Relaxed structures from a DFT study of a free-standing 0.78 nm diameter [100] nanowire of CoAl (Pm-3m); 12 atoms per repeat

They can include metastable forms, forms that only their symmetry keeps from distorting, and reference structures, such as a clean host or a free molecule. Many lattices were held, and may come from another functional.

A wire (6 Al and 6 Co atoms), relaxed in PBEsol:
12
Lattice="2.8232 0 0 0 18.2 0 0 -9.1 15.7617" pbc="T F F"
Co 0 3.867 4.565
Al 1.412 2.381 5.712
Al 1.412 5.36 5.732
Co 0 1.234 7.198
Co 0 3.829 7.16
Co 0 6.597 7.198
Al 1.412 5.229 8.56
Al 1.412 7.949 8.575
Al 1.412 2.401 8.691
Co 0 3.868 9.927
Co 0 6.641 9.971
Al 1.412 5.245 11.28
